Relaxed surfaces of NiV2O6 (Pbcn)

Miller indices refer to the conventional cell with roughly a = 13.2 Å, b = 5.4 Å, c = 4.8 Å. A slab's termination, or an adsorbate's site, needn't be the most stable one. Unless it was free, the lattice is the bulk crystal's, which may come from another functional.

A (010) slab with O2H added as an adsorbate (HNi16O98V32, net moment 31 μB), relaxed in r2SCAN+U with the first 48 atoms held:
147
Lattice="9.5758 0 0 0 13.3807 0 0 0 24.4542" pbc="T T F"
O 1.752 1.886 5.298
O 6.538 1.888 5.295
O 0.638 11.492 5.295
O 5.424 11.493 5.297
O 4.299 3.391 6.099
O 9.087 3.391 6.098
O 2.736 5.584 6.099
O 7.523 5.584 6.096
O 4.442 7.795 6.098
O 9.229 7.795 6.094
O 2.878 9.988 6.098
O 7.666 9.988 6.098
Ni 1.194 6.69 6.518
Ni 5.983 6.689 6.518
V 0.927 2.389 6.553
V 5.715 2.389 6.552
V 1.462 10.991 6.551
V 6.25 10.991 6.552
V 8.296 4.586 7.149
V 8.457 8.792 7.148
V 3.509 4.586 7.151
V 3.667 8.793 7.15
Ni 3.589 -0.001 7.478
Ni 8.376 -0.001 7.48
O 0.375 1.019 7.46
O 5.165 1.018 7.458
O 1.979 3.436 7.533
O 6.768 3.434 7.531
O 0.409 9.944 7.532
O 5.198 9.944 7.532
O 2.012 12.362 7.457
O 6.801 12.36 7.459
O 0.226 5.417 7.624
O 5.017 5.416 7.625
O 2.161 7.963 7.623
O 6.951 7.963 7.623
O 2.666 5.42 8.79
O 7.453 5.418 8.79
O 4.51 7.961 8.79
O 9.297 7.961 8.789
O 2.833 1.147 8.905
O 7.62 1.146 8.907
O 4.373 3.381 8.937
O 9.162 3.381 8.937
O 2.803 10 8.936
O 7.591 10.001 8.938
O 4.344 12.233 8.906
O 9.132 12.233 8.908
Ni 1.189 13.379 9.059
Ni 5.976 13.378 9.056
V 1.216 4.53 9.219
V 6.001 4.528 9.217
V 1.174 8.866 9.22
V 5.964 8.859 9.222
V 3.619 2.196 9.975
V 8.413 2.193 9.972
V 3.535 11.204 9.989
V 8.322 11.2 9.991
Ni 3.586 6.702 10.073
Ni 8.369 6.699 10.08
O 1.96 3.316 10.25
O 6.748 3.308 10.263
O 0.452 5.581 10.286
O 5.245 5.577 10.287
O 1.923 7.798 10.281
O 6.706 7.789 10.288
O 0.444 10.072 10.271
O 5.232 10.063 10.261
O 0.276 1.299 10.411
O 5.069 1.302 10.398
O 2.107 12.103 10.368
O 6.893 12.103 10.367
O 4.51 12.085 11.538
O 2.672 1.294 11.569
O 7.469 1.287 11.595
O 9.284 12.104 11.57
O 4.324 3.315 11.696
O 9.116 3.308 11.701
O 2.838 5.59 11.666
O 7.62 5.578 11.681
O 4.306 7.796 11.661
O 9.092 7.803 11.662
O 2.836 10.082 11.699
O 7.614 10.085 11.686
Ni 1.176 6.711 11.864
Ni 5.96 6.694 11.889
V 1.215 2.143 11.998
V 6.023 2.146 11.965
V 1.139 11.199 11.977
V 5.957 11.191 11.965
V 3.557 4.505 12.716
V 8.337 4.48 12.726
V 3.571 8.854 12.744
Ni 3.577 0.016 12.81
V 8.324 8.831 12.754
Ni 8.419 13.366 12.948
O 1.965 3.388 12.998
O 6.753 3.394 13.021
O 0.414 10.025 13.027
O 5.22 9.988 13.011
O 1.941 12.273 13.016
O 6.746 12.251 13.017
O 0.506 1.131 13.128
O 5.232 1.131 13.054
O 0.239 5.44 13.162
O 5.019 5.399 13.187
O 2.101 7.969 13.152
O 6.894 7.968 13.155
O 4.518 7.993 14.303
O 9.309 7.998 14.307
O 4.34 12.256 14.261
O 9.106 3.476 14.411
O 2.572 5.441 14.35
O 7.364 5.466 14.366
O 2.797 9.963 14.444
O 7.553 1.018 14.477
O 4.28 3.42 14.467
O 7.528 10.002 14.452
O 9.202 12.359 14.541
Ni 5.967 13.306 14.513
O 2.856 1.057 14.601
V 1.013 4.705 14.732
Ni 1.329 13.214 14.659
V 5.883 4.632 14.794
V 1.279 8.82 14.788
V 5.947 8.952 14.862
V 8.061 2.393 15.381
V 3.225 2.469 15.449
Ni 3.578 6.725 15.422
Ni 8.283 6.804 15.441
V 8.636 10.988 15.437
V 3.636 11.251 15.401
O 1.816 3.375 15.78
O 6.618 3.372 15.82
O 0.271 5.659 15.833
O 2.034 7.809 15.845
O 5.095 5.596 15.868
O 6.745 7.909 15.876
O 0.464 9.951 15.868
O 5.061 10.032 15.866
O 2.305 12.039 16
O 5.534 13.338 16.444
O 8.86 1.921 16.665
O 7.873 11.461 16.739
O 4.701 12.417 16.847
O 4 2.139 16.959
H 4.655 1.423 17.083
